Relaxed point defects in LaAsO4 (I41/a)

Each is one defect in a periodic cell, named by the atoms that it adds and removes. Nearby atoms may have rearranged, and its site needn't be the most stable one. Unless it was free, the lattice is the bulk crystal's, which may come from another functional.

O in place of one As atom (As9La10O41, charge +2, atomic moments summing to 0.9 μB), loosely relaxed in r2SCAN:
60
Lattice="7.7845 2.5948 -5.9405 -2.5948 7.7845 -5.9405 7.7845 2.5948 5.9405" pbc="T T T"
O 7.112 10.393 -9.584
O 5.827 7.833 -8.289
As 5.2 9.122 -7.38
La 7.778 6.513 -7.303
O 6.546 4.506 -6.563
O 3.89 8.471 -6.486
O 6.471 9.817 -6.476
O -1.221 8.237 -6.433
O 9.107 8.39 -6.408
O 1.284 6.947 -5.452
O 11.578 12.34 -5.382
O 3.907 5.829 -5.34
O 9.129 5.773 -5.345
O 6.441 7.164 -5.302
O 8.987 11.084 -5.336
As -0.123 6.555 -4.62
La 7.709 3.865 -4.476
As 10.332 11.657 -4.454
As 10.399 6.445 -4.435
As 5.162 6.487 -4.405
La 2.539 8.944 -4.405
La 7.818 9.073 -4.439
La 2.611 3.851 -4.339
O 5.763 10.405 -3.629
O 11.024 10.37 -3.58
O 4.509 2.541 -3.5
O 5.837 5.234 -3.468
O 11.091 5.192 -3.517
O 0.554 5.274 -3.502
O 4.484 7.734 -3.468
O 9.761 7.717 -3.491
O 8.412 5.182 -2.565
O 12.513 7.765 -2.466
O 7.112 2.602 -2.354
O 1.855 7.636 -2.408
O 8.455 10.34 -2.39
O 1.865 2.463 -2.327
O 3.202 5.145 -2.312
O 7.138 7.766 -2.327
As 7.569 6.3 -1.638
La 5.098 3.76 -1.458
La 10.387 3.936 -1.535
As 13.01 6.456 -1.491
La 5.101 9.053 -1.47
La 10.502 9.082 -1.532
As 2.578 1.203 -1.442
As 2.571 6.451 -1.422
O 6.347 5.677 -0.663
O 11.681 5.923 -0.598
O 3.84 1.857 -0.502
O 8.905 6.705 -0.501
O 3.812 7.172 -0.522
O 9.106 5.307 0.009
O 6.437 8.325 0.529
O 3.906 4.499 0.594
O 6.663 3.096 0.865
La 5.201 6.46 1.468
O 7.682 3.59 1.613
O 7.808 6.521 2.123
O 5.832 2.538 3.566

O in place of one As atom (As9La10O41, charge +4, atomic moments summing to 2.6 μB), loosely relaxed in r2SCAN:
60
Lattice="7.7845 2.5948 -5.9405 -2.5948 7.7845 -5.9405 7.7845 2.5948 5.9405" pbc="T T T"
O 7.202 10.322 -9.577
O 5.902 7.843 -8.264
As 5.263 9.131 -7.369
La 7.78 6.443 -7.287
O 6.467 4.514 -6.455
O 3.933 8.527 -6.454
O 6.505 9.893 -6.469
O 9.131 8.339 -6.442
O 1.344 6.887 -5.431
O 6.45 7.277 -5.368
O 11.616 12.33 -5.39
O 3.996 5.768 -5.335
O 9.084 5.755 -5.306
O 8.997 11.163 -5.311
As -0.067 6.466 -4.618
La 7.814 3.753 -4.492
As 5.157 6.642 -4.513
La 7.868 9.119 -4.463
As 10.393 11.648 -4.45
As 10.358 6.443 -4.406
La 2.498 8.981 -4.356
La 2.827 3.841 -4.211
O 5.699 10.387 -3.678
O 0.614 5.076 -3.607
O 11.054 10.351 -3.584
O 4.64 2.556 -3.468
O 11.031 5.178 -3.481
O 5.975 5.433 -3.462
O 9.748 7.736 -3.481
O 4.447 7.765 -3.491
O 8.427 5.208 -2.52
O 7.176 2.608 -2.355
O 1.878 7.598 -2.392
O 7.074 7.79 -2.424
O 12.495 7.778 -2.421
O 8.464 10.332 -2.401
O 1.941 2.473 -2.339
O 3.334 5.146 -2.315
As 7.072 6.137 -2.188
La 10.513 9.124 -1.552
La 10.444 3.872 -1.543
La 5.084 9.064 -1.473
As 2.574 1.174 -1.449
As 2.616 6.41 -1.412
As 12.952 6.471 -1.424
La 5.13 3.564 -1.306
O 6.277 5.651 -0.787
O 11.562 5.959 -0.569
O 1.325 0.463 -0.544
O 3.814 7.171 -0.491
O 3.811 1.771 -0.445
O 8.922 6.835 -0.407
O 8.768 5.676 0.039
O 6.467 8.291 0.523
O 3.876 4.452 0.608
O 6.529 3.276 1.009
La 5.209 6.404 1.449
O 7.725 3.595 1.553
O 7.75 6.404 2.108
O 5.751 2.525 3.663

O in place of one As atom (As9La10O41, charge -2, atomic moments summing to 0.9 μB), loosely relaxed in r2SCAN:
60
Lattice="7.7845 2.5948 -5.9405 -2.5948 7.7845 -5.9405 7.7845 2.5948 5.9405" pbc="T T T"
O 7.073 10.389 -9.545
O 5.82 7.887 -8.333
La 7.735 6.495 -7.495
As 5.173 9.125 -7.389
O 6.447 4.575 -6.463
O 9.131 8.408 -6.485
O 3.896 8.455 -6.477
O 6.479 9.733 -6.498
O 3.876 5.817 -5.388
O 9.146 5.78 -5.372
O 1.237 7.216 -5.416
O 9.222 10.918 -5.359
O 6.415 7.162 -5.328
O 11.703 12.332 -5.308
La 2.452 3.737 -4.521
La 7.778 3.928 -4.458
As -0.012 6.518 -4.485
As 5.139 6.458 -4.453
As 10.392 6.486 -4.459
La 7.783 9.099 -4.514
La 2.555 9.02 -4.386
As 10.417 11.652 -4.415
O 5.624 10.179 -3.753
O 5.818 5.179 -3.553
O 9.706 7.782 -3.592
O 4.523 2.534 -3.518
O 11.083 5.238 -3.532
O 0.726 5.336 -3.539
O 4.436 7.669 -3.487
O 11.082 10.421 -3.453
O 8.468 5.299 -2.504
O 1.925 2.555 -2.375
O 3.264 5.186 -2.356
O 1.92 7.742 -2.384
O 7.046 7.76 -2.447
O 8.375 10.381 -2.425
O 7.112 2.657 -2.316
O 12.202 7.707 -2.346
As 2.569 1.284 -1.481
La 5.13 3.905 -1.507
As 2.604 6.478 -1.471
As 7.765 6.502 -1.535
As 12.989 6.488 -1.458
La 5.152 9.029 -1.453
La 10.382 9.101 -1.485
La 10.352 3.952 -1.418
O 6.513 5.771 -0.65
O 1.285 0.6 -0.592
O 3.867 1.927 -0.578
O 3.883 7.158 -0.577
O 8.998 7.265 -0.649
O 11.776 5.782 -0.515
O 9.397 4.691 0.352
O 6.538 8.39 0.534
O 3.905 4.519 0.571
O 6.578 3.094 0.748
O 7.667 3.479 1.507
La 5.329 6.404 1.566
O 6.959 5.546 2.613
O 5.883 2.61 3.586

O in place of one As atom (As9La10O41, charge -4, atomic moments summing to 0.8 μB), loosely relaxed in r2SCAN:
60
Lattice="7.7845 2.5948 -5.9405 -2.5948 7.7845 -5.9405 7.7845 2.5948 5.9405" pbc="T T T"
O 7.075 10.425 -9.518
O 5.804 7.823 -8.35
La 7.743 6.544 -7.474
As 5.205 9.117 -7.446
O 6.498 9.763 -6.563
O 3.948 8.481 -6.49
O 9.046 8.452 -6.521
O 6.449 4.615 -6.427
O 3.851 5.772 -5.368
O 1.265 7.361 -5.408
O 9.057 5.796 -5.347
O 6.352 7.167 -5.339
O 9.018 11.029 -5.349
O 11.604 12.341 -5.348
La 7.744 3.887 -4.465
As 10.338 6.487 -4.463
As 0.076 6.604 -4.47
As 5.123 6.401 -4.436
La 7.81 8.99 -4.423
La 2.817 9.345 -4.439
As 10.326 11.663 -4.445
O 5.601 9.792 -3.763
O 5.833 5.116 -3.593
O 11.131 5.276 -3.567
O 4.423 2.539 -3.546
O 0.866 5.506 -3.469
O 9.738 7.746 -3.49
O 10.986 10.402 -3.528
O 4.46 7.582 -3.418
O 8.524 5.305 -2.645
O 7.106 2.605 -2.395
O 3.216 5.194 -2.365
O 7.233 7.667 -2.384
O 12.389 7.686 -2.364
O 1.936 7.826 -2.35
O 8.399 10.364 -2.362
O 1.9 2.519 -2.317
La 10.358 3.922 -1.547
As 2.557 6.495 -1.495
La 10.446 9.136 -1.477
As 2.566 1.25 -1.421
La 5.108 3.868 -1.443
As 7.98 6.346 -1.378
As 13.02 6.435 -1.39
La 5.321 8.75 -1.379
O 6.414 5.942 -0.766
O 1.261 0.543 -0.58
O 9.049 7.487 -0.59
O 3.816 1.962 -0.54
O 11.699 5.797 -0.547
O 3.804 7.147 -0.533
O 8.877 5.132 -0.207
O 3.623 4.673 0.449
O 5.943 3.447 0.598
O 6.602 8.384 0.655
La 5.491 6.088 1.471
La 9.997 6.281 1.457
O 8.835 3.162 1.872
O 7.401 5.781 2.383
O 6 2.593 3.707

La in place of one O atom (As10La11O39, charge +1), loosely relaxed in r2SCAN:
60
Lattice="7.7845 2.5948 -5.9405 -2.5948 7.7845 -5.9405 7.7845 2.5948 5.9405" pbc="T T T"
O 7.001 10.387 -9.455
O 5.795 7.883 -8.496
La 7.711 6.869 -7.503
As 5.195 9.102 -7.45
As 0.483 8.774 -6.725
O 6.558 4.634 -6.612
O 6.529 9.74 -6.587
O 9.08 8.463 -6.511
O 4.226 8.226 -6.385
O -1.726 7.817 -6.181
O 1.036 7.397 -5.49
O 9.056 5.694 -5.394
O 6.561 7.151 -5.357
O 11.487 12.239 -5.37
O 3.876 5.908 -5.336
O 8.875 11.025 -5.266
La 2.517 3.975 -4.459
As 10.354 6.332 -4.512
As 5.229 6.536 -4.503
As -0.157 6.559 -4.468
La 7.642 3.813 -4.436
La 7.922 8.962 -4.392
La 2.862 9.172 -4.432
As 10.224 11.652 -4.419
O 4.409 2.603 -3.564
O 11.137 5.1 -3.617
O 5.819 5.233 -3.605
O 9.82 7.686 -3.622
O 4.706 7.888 -3.58
O 0.834 5.565 -3.53
O 10.856 10.36 -3.501
O 1.718 3.083 -2.458
O 8.514 5.263 -2.487
O 3.346 5.387 -2.466
O 7.025 2.535 -2.397
O 7.192 7.74 -2.442
O 12.335 7.697 -2.387
O 2.101 7.914 -2.295
O 8.245 10.325 -2.239
La 5.118 3.894 -1.585
La 10.399 3.915 -1.545
As 13.049 6.448 -1.483
As 2.57 6.501 -1.485
As 7.852 6.471 -1.492
La 10.474 9.101 -1.513
La 5.162 8.536 -1.209
O 4.669 1.599 -0.787
O 6.399 5.937 -0.744
O 11.8 5.77 -0.591
O 9.08 7.307 -0.628
O 3.714 6.977 -0.317
O 8.897 4.858 0.131
O 6.49 3.256 0.308
O 3.838 4.321 0.455
O 6.581 8.081 0.711
As 7.881 3.861 1.101
La 5.145 6.251 1.527
O 7.131 5.121 2.165
O 6.134 2.686 3.533
La 8.494 3.803 3.832

La in place of one O atom (As10La11O39, charge +3), loosely relaxed in r2SCAN:
60
Lattice="7.7845 2.5948 -5.9405 -2.5948 7.7845 -5.9405 7.7845 2.5948 5.9405" pbc="T T T"
O 7.057 10.307 -9.45
O 5.853 7.888 -8.314
La 7.766 6.661 -7.445
As 5.218 9.173 -7.396
O 6.599 4.504 -6.715
O 9.092 8.441 -6.496
O 3.972 8.47 -6.486
O 6.455 9.853 -6.424
O 9.171 5.705 -5.445
O 6.556 7.114 -5.385
O 1.122 7.252 -5.403
O 9.048 10.978 -5.359
O 11.648 12.262 -5.347
O 3.846 6.107 -5.181
La 2.665 4.014 -4.466
As 10.398 6.38 -4.476
La 2.634 8.994 -4.497
As 10.318 11.677 -4.461
La 7.744 3.905 -4.428
As 0.002 6.468 -4.395
As 5.268 6.622 -4.393
La 7.947 8.911 -4.44
O 11.166 5.15 -3.59
O 9.768 7.694 -3.573
O 4.88 8.102 -3.556
O 4.452 2.552 -3.533
O 0.821 5.323 -3.457
O 5.805 5.264 -3.528
O 10.916 10.402 -3.496
O 8.675 5.242 -2.62
O 8.044 10.333 -2.484
O 2.152 7.7 -2.41
O 1.777 2.427 -2.322
O 7.126 2.666 -2.345
O 3.245 5.09 -2.348
O 7.17 7.478 -2.251
O 12.212 7.762 -2.254
La 10.569 3.802 -1.59
La 5.114 3.815 -1.506
As 2.624 6.383 -1.468
As 2.559 1.221 -1.363
As 8.185 6.352 -1.434
As 12.906 6.489 -1.388
La 10.365 9.253 -1.446
La 5.363 8.556 -1.153
O 3.946 1.804 -0.654
O 1.214 0.5 -0.564
O 9.181 7.46 -0.595
O 6.84 5.524 -0.469
O 3.921 6.926 -0.496
O 11.772 5.81 -0.383
O 9.179 5.117 -0.168
O 3.835 4.501 0.534
O 6.294 3.215 0.575
As 7.737 4.307 0.599
O 6.571 8.175 0.74
La 5.039 6.371 1.683
O 7.102 5.368 2.336
La 7.813 3.411 3.104
O 5.743 2.58 3.614

La in place of one O atom (As10La11O39, charge +2, atomic moments summing to 0.8 μB), loosely relaxed in r2SCAN:
60
Lattice="7.7845 2.5948 -5.9405 -2.5948 7.7845 -5.9405 7.7845 2.5948 5.9405" pbc="T T T"
O 6.998 10.368 -9.41
O 5.792 7.875 -8.456
La 7.708 6.861 -7.45
As 5.171 9.118 -7.45
O 6.609 4.6 -6.612
As 0.34 8.583 -6.614
O 6.491 9.757 -6.564
O 9.092 8.472 -6.51
O 4.117 8.288 -6.423
O -1.443 7.924 -6.157
O 9.113 5.676 -5.405
O 6.539 7.168 -5.354
O 1.032 7.341 -5.434
O 11.582 12.248 -5.379
O 3.887 5.913 -5.344
O 8.923 11.04 -5.293
La 2.531 3.966 -4.478
As 10.381 6.345 -4.5
As 5.223 6.537 -4.486
As 10.28 11.672 -4.454
La 7.654 3.867 -4.392
As -0.167 6.514 -4.383
La 7.948 8.974 -4.403
La 2.841 9.181 -4.42
O 4.441 2.613 -3.605
O 11.157 5.12 -3.596
O 5.823 5.237 -3.593
O 9.826 7.693 -3.612
O 4.695 7.88 -3.555
O 0.818 5.494 -3.49
O 10.848 10.367 -3.513
O 1.726 3.031 -2.453
O 8.529 5.272 -2.514
O 3.323 5.372 -2.486
O 7.215 7.734 -2.456
O 7.009 2.544 -2.415
O 12.371 7.694 -2.372
O 2.063 7.892 -2.345
O 8.16 10.306 -2.193
La 5.06 3.872 -1.596
La 10.417 3.914 -1.546
As 13.069 6.438 -1.467
As 2.568 6.508 -1.511
As 7.868 6.459 -1.493
La 10.505 9.073 -1.524
La 5.231 8.513 -1.234
O 6.387 5.972 -0.761
O 4.431 1.653 -0.67
O 11.821 5.769 -0.571
O 9.083 7.32 -0.629
O 3.737 7.01 -0.379
O 8.869 4.885 0.063
O 6.454 3.255 0.255
O 3.85 4.373 0.477
O 6.548 8.122 0.729
As 7.867 3.85 1.003
La 5.142 6.256 1.518
O 7.137 5.109 2.109
O 6.146 2.67 3.546
La 8.441 3.822 3.706

La in place of one O atom (As10La11O39, charge +4, atomic moments summing to 0.8 μB), loosely relaxed in r2SCAN:
60
Lattice="7.7845 2.5948 -5.9405 -2.5948 7.7845 -5.9405 7.7845 2.5948 5.9405" pbc="T T T"
O 7.115 10.356 -9.462
O 5.741 7.831 -8.308
La 7.685 6.652 -7.414
As 5.179 9.137 -7.367
O 6.658 4.49 -6.731
O 9.155 8.305 -6.515
O 6.514 9.716 -6.482
O 3.906 8.492 -6.437
O 9.215 5.669 -5.364
O 1.192 7.127 -5.405
O 6.537 7.163 -5.351
O 9.156 10.959 -5.433
O 3.929 5.958 -5.287
O 11.686 12.224 -5.255
La 7.772 3.868 -4.451
La 8.057 8.977 -4.536
La 2.66 3.975 -4.431
As 10.46 6.352 -4.43
As 0.001 6.459 -4.374
As 5.258 6.573 -4.408
La 2.578 8.979 -4.437
As 10.312 11.672 -4.422
La 12.715 9.078 -4.26
O 4.44 2.566 -3.532
O 11.172 5.143 -3.465
O 5.886 5.261 -3.532
O 9.788 7.632 -3.506
O 4.704 7.947 -3.511
O 0.794 5.305 -3.419
O 10.81 10.377 -3.423
O 8.047 10.498 -2.579
O 7.234 7.872 -2.481
O 3.345 5.19 -2.413
O 8.514 5.179 -2.432
O 2.012 7.723 -2.378
O 7.11 2.62 -2.346
O 12.317 7.711 -2.324
O 1.742 2.526 -2.247
As 7.916 6.562 -1.692
La 5.141 3.808 -1.519
La 10.453 3.837 -1.477
As 2.597 6.4 -1.504
As 13.01 6.433 -1.456
As 2.545 1.275 -1.353
La 10.39 9.113 -1.383
La 5.218 8.601 -1.149
O 6.451 6.004 -0.804
O 1.218 0.467 -0.622
O 3.911 1.837 -0.586
O 9.087 7.091 -0.581
O 11.83 5.764 -0.469
O 3.792 6.982 -0.44
As 7.62 4.832 0.433
O 6.71 3.362 0.558
O 3.956 4.426 0.61
O 6.536 8.251 0.738
O 9.281 4.369 0.87
O 7.161 5.467 2.035
La 8.058 3.395 2.795
O 5.971 2.573 3.541

La in place of one As atom (As9La11O40, charge -2), loosely relaxed in r2SCAN:
60
Lattice="7.7845 2.5948 -5.9405 -2.5948 7.7845 -5.9405 7.7845 2.5948 5.9405" pbc="T T T"
O 7.138 10.388 -9.53
O 5.92 7.995 -8.306
La 7.765 6.574 -7.465
As 5.135 9.169 -7.375
O 6.503 4.618 -6.511
O 3.91 8.34 -6.537
O 9.06 8.48 -6.547
O 6.296 9.924 -6.375
O 3.952 5.795 -5.449
O 1.241 7.181 -5.446
O 6.433 7.191 -5.377
O 9.215 10.899 -5.364
O 9.075 5.84 -5.323
O 11.687 12.323 -5.321
La 2.678 3.917 -4.53
La 7.787 3.893 -4.456
As 0.012 6.501 -4.483
As 5.18 6.474 -4.484
La 2.512 9.061 -4.527
As 10.367 6.498 -4.43
La 7.807 8.998 -4.384
As 10.393 11.665 -4.43
O 5.838 5.179 -3.593
O 0.778 5.322 -3.55
O 4.411 7.65 -3.551
O 4.488 2.539 -3.537
O 11.084 5.245 -3.537
O 9.686 7.725 -3.465
O 11.072 10.436 -3.466
O 6.086 9.929 -3.362
O 1.751 2.399 -2.542
O 7.06 2.611 -2.401
O 3.197 5.161 -2.366
O 8.511 5.174 -2.401
O 7.049 7.574 -2.363
O 1.994 7.808 -2.366
O 12.231 7.766 -2.377
O 8.526 10.397 -2.377
As 2.509 1.243 -1.538
As 2.598 6.485 -1.487
As 13.06 6.544 -1.537
La 5.214 8.996 -1.526
La 10.378 9.079 -1.484
La 5.106 3.872 -1.448
La 10.466 3.916 -1.448
As 7.84 6.402 -1.436
O 1.282 0.572 -0.571
O 3.683 2.033 -0.611
O 11.888 5.755 -0.606
O 3.92 7.087 -0.608
O 9.063 7.23 -0.594
O 6.686 5.642 -0.43
O 6.042 2.992 0.384
O 9.532 4.789 0.387
O 3.762 4.67 0.579
O 6.543 8.38 0.564
La 7.784 3.894 1.484
La 5.17 6.569 1.555
O 6.885 5.636 2.585
O 6.033 2.788 3.403

La in place of one As atom (As9La11O40, charge -1, atomic moments summing to 0.9 μB), loosely relaxed in r2SCAN:
60
Lattice="7.7845 2.5948 -5.9405 -2.5948 7.7845 -5.9405 7.7845 2.5948 5.9405" pbc="T T T"
O 7.142 10.378 -9.53
O 5.904 7.978 -8.296
La 7.765 6.568 -7.455
As 5.152 9.185 -7.381
O 6.499 4.616 -6.514
O 3.897 8.403 -6.526
O 9.073 8.471 -6.533
O 6.322 9.932 -6.387
O 3.95 5.826 -5.446
O 1.242 7.148 -5.442
O 6.44 7.2 -5.375
O 9.154 10.943 -5.353
O 9.094 5.843 -5.337
O 11.67 12.321 -5.335
La 7.786 3.892 -4.469
La 2.7 3.957 -4.512
As 0.004 6.482 -4.477
As 5.187 6.49 -4.479
La 2.489 9.01 -4.504
As 10.388 6.484 -4.438
La 7.83 8.991 -4.39
As 10.374 11.679 -4.438
O 5.834 5.19 -3.591
O 4.486 2.559 -3.54
O 11.086 5.225 -3.54
O 0.768 5.302 -3.541
O 4.42 7.666 -3.54
O 9.717 7.725 -3.485
O 11.045 10.44 -3.482
O 6.099 9.944 -3.362
O 1.76 2.4 -2.547
O 7.066 2.619 -2.409
O 3.203 5.169 -2.367
O 8.504 5.171 -2.409
O 7.067 7.595 -2.353
O 1.984 7.8 -2.367
O 12.227 7.773 -2.373
O 8.531 10.392 -2.374
As 2.519 1.242 -1.537
La 5.11 3.876 -1.485
La 10.462 3.914 -1.481
As 2.595 6.485 -1.484
As 13.052 6.545 -1.538
La 5.21 9.001 -1.514
La 10.379 9.081 -1.488
As 7.824 6.389 -1.439
O 1.289 0.573 -0.573
O 3.699 2.028 -0.61
O 11.874 5.759 -0.609
O 3.903 7.093 -0.593
O 9.077 7.173 -0.585
O 6.658 5.636 -0.444
O 6.09 2.959 0.376
O 9.484 4.818 0.38
O 3.829 4.623 0.59
O 6.536 8.369 0.565
La 7.787 3.895 1.544
La 5.144 6.581 1.553
O 6.867 5.616 2.585
O 6.023 2.787 3.395

As in place of one O atom (As11La10O39, charge +1), loosely relaxed in r2SCAN:
60
Lattice="7.7845 2.5948 -5.9405 -2.5948 7.7845 -5.9405 7.7845 2.5948 5.9405" pbc="T T T"
O 7.067 10.327 -9.396
O 5.814 7.833 -8.283
La 7.693 6.482 -7.482
As 5.191 9.139 -7.377
O 9.058 8.357 -6.618
O 6.54 4.51 -6.516
O 3.906 8.482 -6.466
O 6.437 9.81 -6.436
O 9.112 5.852 -5.376
O 6.469 7.148 -5.415
O 1.225 7.286 -5.351
O 9.073 10.999 -5.36
O 3.921 5.878 -5.31
O 11.619 12.325 -5.302
La 2.597 3.958 -4.525
As 10.444 6.425 -4.477
La 8.033 8.857 -4.5
La 7.787 3.912 -4.396
As 0.011 6.526 -4.41
As 5.226 6.535 -4.432
La 2.655 9.102 -4.424
As 10.307 11.697 -4.418
O 11.095 5.152 -3.567
O 4.427 2.59 -3.526
O 5.867 5.247 -3.537
O 0.778 5.314 -3.5
O 9.883 7.713 -3.508
O 4.603 7.844 -3.534
O 10.964 10.424 -3.499
O 1.77 2.005 -2.463
O 1.938 7.739 -2.454
O 7.128 7.745 -2.451
O 7.091 2.604 -2.366
O 3.233 5.131 -2.436
O 8.518 5.284 -2.434
O 12.442 7.73 -2.395
O 8.573 10.258 -2.177
As 2.546 6.43 -1.576
La 10.396 3.877 -1.492
La 5.181 3.95 -1.519
As 13.031 6.436 -1.462
As 7.83 6.526 -1.491
La 10.514 9.058 -1.445
La 5.17 8.903 -1.295
As 2.684 1.08 -1.221
O 6.505 5.882 -0.614
O 11.712 5.856 -0.555
O 3.781 7.061 -0.594
O 9.052 7.327 -0.599
O 3.813 2.086 -0.515
O 1.386 0.489 -0.318
O 8.93 4.904 0.237
O 6.446 3.35 0.516
O 3.893 4.546 0.546
O 6.534 8.358 0.672
As 7.678 4.277 1.22
La 5.038 6.539 1.497
O 7.104 5.577 2.176
As 8.834 2.989 2.642
O 5.865 2.525 3.606

As in place of one O atom (As11La10O39, charge +3), loosely relaxed in r2SCAN:
60
Lattice="7.7845 2.5948 -5.9405 -2.5948 7.7845 -5.9405 7.7845 2.5948 5.9405" pbc="T T T"
O 7.101 10.316 -9.438
O 5.811 7.884 -8.26
La 7.732 6.619 -7.466
As 5.172 9.173 -7.348
O 9.045 8.463 -6.565
O 3.872 8.497 -6.47
O 6.573 4.667 -6.45
O 6.409 9.82 -6.373
O -1.332 8.147 -6.304
O 9.151 5.781 -5.363
O 3.961 5.877 -5.353
O 6.516 7.178 -5.364
O 1.175 7.269 -5.443
O 9.05 10.972 -5.326
O 11.641 12.245 -5.304
La 2.667 3.99 -4.555
As 10.442 6.417 -4.451
La 2.631 9.083 -4.494
La 7.774 3.89 -4.387
As 0.004 6.492 -4.447
As 5.248 6.533 -4.437
La 7.92 8.935 -4.448
As 10.288 11.704 -4.425
La 12.728 9.179 -4.337
O 4.618 7.854 -3.556
O 4.394 2.6 -3.55
O 11.2 5.19 -3.53
O 5.845 5.253 -3.492
O 0.843 5.352 -3.517
O 9.806 7.725 -3.536
O 10.901 10.469 -3.427
O 1.431 1.951 -2.403
O 3.164 5.078 -2.396
O 8.631 5.221 -2.448
O 7.101 7.613 -2.37
O 2.089 7.818 -2.393
O 12.4 7.769 -2.367
O 7.093 2.638 -2.346
O 8.352 10.229 -2.322
La 10.448 3.81 -1.5
La 5.102 3.868 -1.519
As 2.568 6.424 -1.547
As 7.979 6.459 -1.519
As 13.151 6.572 -1.455
La 10.447 9.132 -1.448
As 2.527 1.008 -1.27
La 5.217 8.748 -1.267
O 11.978 5.674 -0.661
O 3.701 2.006 -0.632
O 3.884 6.94 -0.595
O 9.171 7.248 -0.614
O 6.803 5.648 -0.476
O 9.134 4.767 0.4
O 6.416 3.32 0.473
O 3.891 4.532 0.568
O 6.564 8.244 0.657
As 7.522 4.545 0.93
O 7.039 5.669 2.146
As 8.198 3.219 2.744
O 6.423 2.903 3.467

As in place of one O atom (As11La10O39, charge +5), loosely relaxed in r2SCAN:
60
Lattice="7.7845 2.5948 -5.9405 -2.5948 7.7845 -5.9405 7.7845 2.5948 5.9405" pbc="T T T"
O 7.092 10.274 -9.41
O 5.755 7.83 -8.273
As 5.169 9.17 -7.396
La 2.691 6.689 -7.344
La 7.769 6.727 -7.339
O 3.899 8.52 -6.459
O 6.468 9.794 -6.5
O 6.516 4.767 -6.4
O 9.104 8.489 -6.425
O -1.353 8.118 -6.295
O 9.151 5.681 -5.362
O 1.221 7.2 -5.377
O 9.027 11.042 -5.385
O 3.959 5.967 -5.314
O 6.558 7.245 -5.329
O 11.652 12.212 -5.328
La 2.682 4.025 -4.55
As 10.453 6.282 -4.485
La 7.776 9.189 -4.511
As 10.289 11.694 -4.462
La 7.721 3.81 -4.404
As 0.001 6.456 -4.415
As 5.293 6.568 -4.419
La 2.695 9.006 -4.45
La 12.789 9.168 -4.323
O 4.408 2.579 -3.556
O 11.234 5.13 -3.519
O 0.748 5.217 -3.515
O 5.827 5.257 -3.493
O 4.706 7.922 -3.537
O 10.818 10.347 -3.542
O 9.617 7.439 -3.376
O 7.177 7.688 -2.519
O 7.037 2.599 -2.385
O 8.54 5.091 -2.376
O 2.109 7.746 -2.394
O 12.348 7.79 -2.361
O 3.107 5.026 -2.331
O 8.247 10.319 -2.342
O 1.372 2.126 -2.218
As 8.486 6.738 -2.111
La 10.511 3.785 -1.538
La 5.062 3.862 -1.547
As 2.604 6.406 -1.472
As 13.079 6.648 -1.365
La 5.318 8.679 -1.268
As 2.483 1.069 -1.226
O 9.272 7.242 -0.714
O 3.709 1.994 -0.572
O 11.923 5.728 -0.592
O 3.943 6.933 -0.571
O 6.547 5.742 -0.456
As 7.473 4.671 0.424
O 6.637 3.205 0.465
O 9.148 4.639 0.475
O 3.829 4.581 0.648
O 6.559 8.224 0.684
O 7.21 5.104 2.187
As 7.96 3.611 2.842
O 6.399 2.973 3.603

As in place of one O atom (As11La10O39, charge -1), loosely relaxed in r2SCAN:
60
Lattice="7.7845 2.5948 -5.9405 -2.5948 7.7845 -5.9405 7.7845 2.5948 5.9405" pbc="T T T"
O 7.069 10.313 -9.412
O 5.808 7.808 -8.354
La 7.708 6.437 -7.48
As 5.184 9.094 -7.429
O 9.107 8.34 -6.666
O 6.494 4.492 -6.513
O 3.933 8.43 -6.485
O 6.459 9.744 -6.516
O 6.401 7.113 -5.406
O 9.099 10.923 -5.416
O 11.61 12.326 -5.356
O 3.913 5.773 -5.347
O 1.316 7.154 -5.265
O 8.982 5.969 -5.234
La 2.526 3.901 -4.467
La 8.026 8.746 -4.534
La 2.622 9.09 -4.491
As 10.322 11.637 -4.479
La 7.792 3.878 -4.448
As 10.413 6.425 -4.442
As 0.013 6.498 -4.405
As 5.175 6.453 -4.427
O 4.412 2.512 -3.587
O 11.064 5.127 -3.575
O 5.871 5.165 -3.563
O 11.024 10.401 -3.55
O 0.707 5.252 -3.477
O 4.508 7.732 -3.525
O 9.91 7.722 -3.456
As 6.357 10.617 -3.344
O 3.347 5.323 -2.541
O 7.136 7.684 -2.462
O 7.068 2.571 -2.389
O 8.496 5.228 -2.423
O 12.402 7.707 -2.404
O 1.9 7.789 -2.44
O 2.029 2.888 -2.158
O 8.644 10.286 -2.176
As 2.574 6.49 -1.594
As 2.524 1.276 -1.547
La 5.054 3.827 -1.535
La 10.355 3.856 -1.471
As 13 6.418 -1.473
As 7.788 6.455 -1.474
La 5.209 8.928 -1.36
La 10.428 9.072 -1.43
O 6.409 5.866 -0.652
O 3.832 1.942 -0.578
O 11.686 5.795 -0.581
O 3.768 7.125 -0.564
O 9.004 7.257 -0.574
O 1.401 0.653 -0.368
O 8.843 4.833 0.236
O 6.395 3.334 0.496
O 3.833 4.525 0.53
O 6.529 8.386 0.64
As 7.695 4.11 1.3
La 5.074 6.477 1.479
O 7.081 5.445 2.202
O 5.875 2.543 3.566
